Relaxed structures: AuBa on amorphous HfSiO4

The learned potential PET-MAD made the oxide and the electrode by melting and quenching. DFT then relaxed the atoms toward forces of 0.1 eV/Å.

A periodic stack of oxide and electrode (Au15Ba15Hf19O76Si19), relaxed in r2SCAN:
144
Lattice="10.5 0 0 0 10.5 0 0 0 26.1665" pbc="T T T"
O 6.357 0.716 0.046
O 7.957 3.257 0.022
O 9.03 8.159 0.244
O 9.324 0.448 0.342
Hf 5.917 2.802 0.339
Si 4.378 5.34 0.276
O 3.999 10.012 0.324
Si 1.826 6.67 0.446
O 6.218 8.751 0.846
O 5.434 6.304 0.941
O 1.863 8.203 1.02
Si 5.475 10.186 0.971
Hf 2.2 10.372 1.061
O 3.983 4.076 1.2
O 8.942 5.921 1.321
O 0.433 3.726 1.747
O 2.622 1.622 1.801
Si 9.358 0.56 1.944
O 2.133 5.89 1.897
Si 5.737 7.559 1.863
Hf 9.043 3.924 2.135
Hf 2.323 3.446 2.332
O 6.544 3.783 2.316
O 0.416 0.239 2.445
O 5.384 0.181 2.5
Hf 8.773 7.893 2.52
O 8.485 9.829 2.521
O 8.866 1.96 2.562
O 4.394 8.008 2.637
O 6.98 7.308 2.825
Hf 2.389 7.537 3.068
O 2.608 9.595 3.183
O 0.299 7.543 3.336
Si 5.601 4.097 3.609
O 4.13 3.313 3.75
O 9.271 4.79 3.948
O 5.283 5.687 3.871
O 1.475 2.645 4.06
Hf 4.631 9.896 4.172
Hf 1.375 0.396 4.319
O 8.763 8.238 4.624
O 3.036 6.703 4.783
Si 10.306 7.913 4.89
O 3.234 0.652 5.048
O 6.21 3.517 5.026
Si 4.673 6.657 5.052
O 5.143 8.207 5.149
O 5.726 0.654 5.277
O 0.663 9.219 5.295
Si 9.604 5.106 5.503
Hf 4.542 2.288 5.637
Si 1.208 2.823 5.675
O 10.431 6.542 5.766
O 0.457 1.389 5.883
Ba 8.247 0.237 5.956
O 0.265 4.082 6.077
O 2.651 3.062 6.376
O 8.281 5.052 6.407
O 4.973 5.878 6.466
Hf 6.437 4.602 6.997
O 5.357 2.939 7.339
Ba 2.427 5.521 7.59
Au 8.673 0.966 9.024
Ba 5.947 2.475 10.063
Ba 8.438 6.058 10.446
Ba 0.656 2.622 10.521
Au 6.934 9.842 10.505
Au 1.187 5.952 10.709
Au 3.51 4.47 10.754
Ba 4.483 7.805 11.248
Au 9.199 0.475 12.058
Au 3.6 2.105 12.478
Au 8.414 3.376 12.579
Au 7.641 8.238 12.633
Ba 0.475 8.292 12.984
Au 0.294 4.855 13.291
Au 3.294 9.931 13.457
Ba 6.492 0.61 13.957
Ba 0.842 1.609 14.287
Ba 3.598 4.913 14.278
Au 5.2 7.861 14.426
Ba 8.13 6.111 14.963
Au 1.028 6.546 15.828
Au 3.805 2.002 15.951
Au 10.199 9.011 16.155
Ba 3.197 9.14 16.886
Au 9.674 1.081 17.044
Ba 0.958 3.883 17.602
Ba 6.877 2.704 18.037
O 4.03 0.218 19.171
O 2.031 2.117 19.276
Si 3.6 1.746 19.476
O 4.745 2.884 19.509
O 3.014 8.385 19.536
Ba 9.878 9.463 19.642
O 1.497 6.211 20.402
Si 2.846 7.12 20.47
O 4.186 6.205 20.643
O 7.258 2.676 20.737
O 9.867 1.379 20.895
Hf 3.729 9.849 21.092
O 3.533 1.522 21.182
Hf 1.229 1.868 21.195
O 1.042 3.822 21.441
O 5.487 9.027 21.531
O 8.031 9.945 21.526
O 1.572 10.23 21.464
Hf 5.374 2.737 21.568
Si 0.854 5.382 21.707
O 9.799 5.765 21.854
O 2.758 7.952 21.924
Hf 8.169 1.47 21.985
O 6.254 5.022 22.028
Si 4.744 5.588 22.037
O 3.953 4.159 22.249
O 6.13 1.054 22.324
Si 6.928 8.975 22.296
O 7.5 7.462 22.354
Hf 8.12 5.641 22.858
O 1.716 5.877 23.014
O 1.141 1.576 23.238
O 3.626 10.328 23.243
O 4.279 6.495 23.324
O 8.364 3.57 23.352
Si 2.742 7.093 23.363
Hf 1.582 9.972 23.523
O 6.848 9.495 23.887
O 10.126 9.535 23.932
Hf 5.261 0.778 24.149
O 8.32 1.226 24.135
Hf 3.951 3.451 24.201
O 2.18 8.183 24.37
O 8.582 6.095 24.729
Si 1.091 2.136 24.779
Si 8.587 2.747 24.759
O 2.13 3.315 24.964
O 10.168 2.746 25.133
Hf 8.604 9.812 25.06
O 5.27 4.551 25.327
O 1.498 0.645 25.449
O 4.316 1.995 25.563
O 3.116 6.125 25.752
O 0.456 6.33 25.865
Si 9.353 6.581 26.045

A periodic stack of oxide and electrode (Au15Ba15Hf19O76Si19), relaxed in r2SCAN:
144
Lattice="10.5 0 0 0 10.5 0 0 0 26.1738" pbc="T T T"
Si 8.583 8.958 0.098
O 1.21 0.224 0.289
O 8.275 0.047 0.428
Hf 7.335 4.165 0.537
O 5.425 7.582 0.598
O 3.888 1.756 0.784
Hf 0.006 4.366 0.79
O 2.527 7.663 1.075
O 8.404 8.009 1.366
Hf 1.821 1.632 1.486
O 6.9 2.244 1.499
Si 7.353 0.679 1.616
Hf 4.538 8.977 1.673
O 5.499 4.495 1.762
O 8.633 5.049 1.801
O 5.99 10.33 1.794
O 0.517 6.041 2.06
O 0.239 2.889 2.206
Si 1.754 7.042 2.371
O 2.935 10.093 2.416
Hf 4.905 2.666 2.624
Hf 8.878 6.75 2.864
O 0.719 0.494 3.017
O 8.29 0.584 2.991
O 2.881 2.486 3.012
O 0.906 8.347 2.961
Si 1.671 9.747 3.362
Hf 5.111 5.529 3.518
O 2.882 6.583 3.486
O 4.921 8.29 3.53
O 6.971 6.541 3.559
Hf 10.132 1.993 3.953
O 8.426 8.564 4.026
O 6.276 4.03 4.251
Si 8.383 10.143 4.349
O 4.91 1.667 4.377
O 8.557 2.857 4.689
O 9.526 6.029 4.656
O 2.181 9.516 4.88
Hf 3.062 2.809 5.041
Hf 6.538 8.004 4.981
O 9.623 0.278 5.141
O 1.08 2.339 5.204
Hf 3.484 7.898 5.154
O 6.966 10.141 5.163
Si 7.255 3.473 5.388
O 5.019 6.518 5.363
Hf 5.389 0.687 6.146
Si 8.838 5.973 6.097
O 4.856 9.08 6.11
O 6.54 2.447 6.435
O 2.725 4.321 6.362
O 7.884 4.65 6.372
O 7.825 7.231 6.427
O 3.544 1.497 6.539
O 2.445 7.297 6.747
Ba 1.091 0.283 6.968
O 10.022 5.885 7.24
Hf 1.574 5.622 7.266
Ba 4.383 3.298 8.489
Ba 8.513 3.144 8.651
Ba 4.41 7.989 8.792
Au 6.079 0.397 8.89
Ba 8.671 7.519 9.103
Au 8.812 0.135 9.73
Au 2.47 5.617 9.761
Au 6.435 5.109 10.387
Au 6.502 9.294 11.122
Au 1.92 7.832 11.402
Au 10.048 1.814 11.573
Au 3.897 3.939 11.619
Ba 2.864 0.644 11.763
Ba 0.786 4.732 12.308
Ba 6.791 2.388 12.577
Ba 9.391 9.371 12.824
Ba 4.786 6.9 13.074
Au 6.07 9.955 13.781
Au 1.982 8.914 13.967
Au 3.359 3.889 14.4
Au 4.705 1.455 15.238
Ba 1.54 1.465 15.842
Au 3.543 9.398 16.217
Ba 1.927 6.364 16.344
Au 5.144 7.122 16.625
Ba 6.745 9.924 16.948
Ba 5.076 3.996 17.616
Au 3.81 1.062 18.031
O 2.813 4.928 18.374
O 0.265 5.069 18.861
O 8.496 3.758 19.497
O 8.45 6.38 19.54
O 7.959 9.297 19.513
Si 1.776 4.973 19.574
Ba 3.95 8.647 19.593
Si 9.392 5.084 19.751
O 5.827 0.157 19.956
O 6.047 2.917 20.068
O 8.179 1.355 20.429
O 2.001 6.365 20.412
Si 7.583 2.877 20.534
Si 7.341 10.484 20.461
Hf 4.453 1.594 20.649
O 1.793 3.751 20.652
Hf 7.769 7.745 20.796
O 9.93 5.076 21.272
O 5.927 7.231 21.413
O 2.373 8.521 21.642
O 2.311 1.419 21.703
Si 2.188 6.947 21.938
O 7.421 9.715 21.924
Si 2.271 3.025 22.02
O 3.915 3.23 22.075
O 7.84 3.374 22.06
O 9.095 7.429 22.155
O 5.731 1.393 22.516
O 3.624 6.328 22.47
Si 9.865 6.06 22.554
Si 5.229 6.471 22.694
O 6.032 5.029 22.786
Hf 2.886 10.212 22.753
O 0.924 6.453 22.858
O 4.686 9.472 23.21
Si 7.482 4.356 23.3
O 1.544 3.513 23.379
O 8.798 5.289 23.554
Hf 6.305 10.274 23.586
Hf 4.94 2.837 23.832
O 1.819 9.192 24.026
O 5.506 7.176 24.107
O 3.42 1.299 24.281
O 6.817 3.493 24.532
O 3.653 4.026 24.798
Si 2.024 3.996 24.91
O 5.694 1.046 25.134
O 7.314 8.623 25.168
O 1.138 5.243 25.444
Si 6.333 7.256 25.503
O 10.02 8.668 25.639
Si 4.148 0.783 25.678
O 7.127 5.897 25.723
Hf 1.482 8.947 25.87
O 9.061 3.561 25.977
O 3.793 9.762 26.024
O 1.545 2.995 26.143
